Relaxed structures: ZnN6

Biaxial strain was applied to ZnN6 in the (001) plane. Positive strain is tensile. The atoms and the rest of the lattice relaxed, so that the only stress is the imposed one.

ZnN6 (C2), -0.8% biaxial strain in the (001) plane, relaxed in r2SCAN (doubtful: two programs disagree under PBEsol):
{"group": "C2", "cell": {"a": 10.889, "b": 5.585, "c": 7.229, "beta": 117.53}, "sites": [["N", "2a", 0, 0.4269, 0], ["N", "2a", 0, 0.6298, 0], ["N", "2a", 0, 0.8484, 0], ["N", "2b", 0, 0.1757, 0.5], ["N", "4c", 0.084, 0.1853, 0.6741], ["N", "4c", 0.1576, 0.6664, 0.4986], ["N", "4c", 0.1884, 0.6802, 0.6713], ["N", "4c", 0.2186, 0.6997, 0.8551], ["Zn", "4c", 0.1402, 0.9943, 0.9295]]}

ZnN6 (C2), -0.8% biaxial strain in the (001) plane, relaxed in PBEsol (doubtful: two programs disagree under PBEsol):
{"group": "C2", "cell": {"a": 10.952, "b": 5.535, "c": 7.159, "beta": 115.57}, "sites": [["N", "2a", 0, 0.4234, 0], ["N", "2a", 0, 0.6295, 0], ["N", "2a", 0, 0.8505, 0], ["N", "2b", 0, 0.1726, 0.5], ["N", "4c", 0.0824, 0.1826, 0.6716], ["N", "4c", 0.1635, 0.6621, 0.5023], ["N", "4c", 0.1935, 0.6796, 0.6755], ["N", "4c", 0.2227, 0.7039, 0.8595], ["Zn", "4c", 0.14, 0.0001, 0.9293]]}

ZnN6 (C2), -1.6% biaxial strain in the (001) plane, relaxed in r2SCAN (doubtful: two programs disagree under PBEsol):
{"group": "C2", "cell": {"a": 10.805, "b": 5.54, "c": 7.282, "beta": 117.75}, "sites": [["N", "2a", 0, 0.4218, 0], ["N", "2a", 0, 0.6264, 0], ["N", "2a", 0, 0.8465, 0], ["N", "2b", 0, 0.1775, 0.5], ["N", "4c", 0.083, 0.1874, 0.6743], ["N", "4c", 0.16, 0.6672, 0.5014], ["N", "4c", 0.1895, 0.6805, 0.6726], ["N", "4c", 0.218, 0.6993, 0.8545], ["Zn", "4c", 0.1393, 0.9958, 0.928]]}

ZnN6 (C2), -1.6% biaxial strain in the (001) plane, relaxed in PBEsol (doubtful: two programs disagree under PBEsol):
{"group": "C2", "cell": {"a": 10.865, "b": 5.49, "c": 7.212, "beta": 115.77}, "sites": [["N", "2a", 0, 0.4181, 0], ["N", "2a", 0, 0.6259, 0], ["N", "2a", 0, 0.8484, 0], ["N", "2b", 0, 0.1747, 0.5], ["N", "4c", 0.0814, 0.185, 0.6719], ["N", "4c", 0.1656, 0.6626, 0.5049], ["N", "4c", 0.1944, 0.6798, 0.6767], ["N", "4c", 0.2222, 0.7036, 0.8589], ["Zn", "4c", 0.1391, 0.0018, 0.9279]]}

ZnN6 (C2), -2.4% biaxial strain in the (001) plane, relaxed in r2SCAN (doubtful: two programs disagree under PBEsol):
{"group": "C2", "cell": {"a": 10.719, "b": 5.495, "c": 7.342, "beta": 117.99}, "sites": [["N", "2a", 0, 0.4167, 0], ["N", "2a", 0, 0.623, 0], ["N", "2a", 0, 0.8447, 0], ["N", "2b", 0, 0.1791, 0.5], ["N", "4c", 0.0817, 0.1894, 0.6744], ["N", "4c", 0.1627, 0.668, 0.505], ["N", "4c", 0.1906, 0.6808, 0.6743], ["N", "4c", 0.2173, 0.6989, 0.8541], ["Zn", "4c", 0.1382, 0.9975, 0.9263]]}

ZnN6 (C2), -2.4% biaxial strain in the (001) plane, relaxed in PBEsol (doubtful: two programs disagree under PBEsol):
{"group": "C2", "cell": {"a": 10.775, "b": 5.446, "c": 7.273, "beta": 115.99}, "sites": [["N", "2a", 0, 0.4129, 0], ["N", "2a", 0, 0.6224, 0], ["N", "2a", 0, 0.8465, 0], ["N", "2b", 0, 0.1766, 0.5], ["N", "4c", 0.0801, 0.1872, 0.6721], ["N", "4c", 0.168, 0.6632, 0.5083], ["N", "4c", 0.1955, 0.6799, 0.6784], ["N", "4c", 0.2216, 0.7032, 0.8585], ["Zn", "4c", 0.138, 0.0037, 0.9262]]}

ZnN6 (C2), -2.4% biaxial strain in the (001) plane, other dimensions held, relaxed in r2SCAN (doubtful: two programs disagree under PBEsol):
{"group": "C2", "cell": {"a": 10.716, "b": 5.495, "c": 7.147, "beta": 116.77}, "sites": [["N", "2a", 0, 0.4149, 0], ["N", "2a", 0, 0.6212, 0], ["N", "2a", 0, 0.8428, 0], ["N", "2b", 0, 0.1813, 0.5], ["N", "4c", 0.0852, 0.1912, 0.6738], ["N", "4c", 0.1598, 0.667, 0.4923], ["N", "4c", 0.1898, 0.6807, 0.666], ["N", "4c", 0.2185, 0.6999, 0.8505], ["Zn", "4c", 0.1404, 0.9973, 0.9294]]}

ZnN6 (C2), -2.4% biaxial strain in the (001) plane, other dimensions held, relaxed in PBEsol (doubtful: two programs disagree under PBEsol):
{"group": "C2", "cell": {"a": 10.78, "b": 5.446, "c": 7.076, "beta": 114.83}, "sites": [["N", "2a", 0, 0.4108, 0], ["N", "2a", 0, 0.6202, 0], ["N", "2a", 0, 0.8442, 0], ["N", "2b", 0, 0.1789, 0.5], ["N", "4c", 0.0838, 0.1891, 0.6713], ["N", "4c", 0.1654, 0.6632, 0.4953], ["N", "4c", 0.1947, 0.6801, 0.6698], ["N", "4c", 0.2226, 0.7039, 0.8546], ["Zn", "4c", 0.1401, 0.003, 0.9292]]}
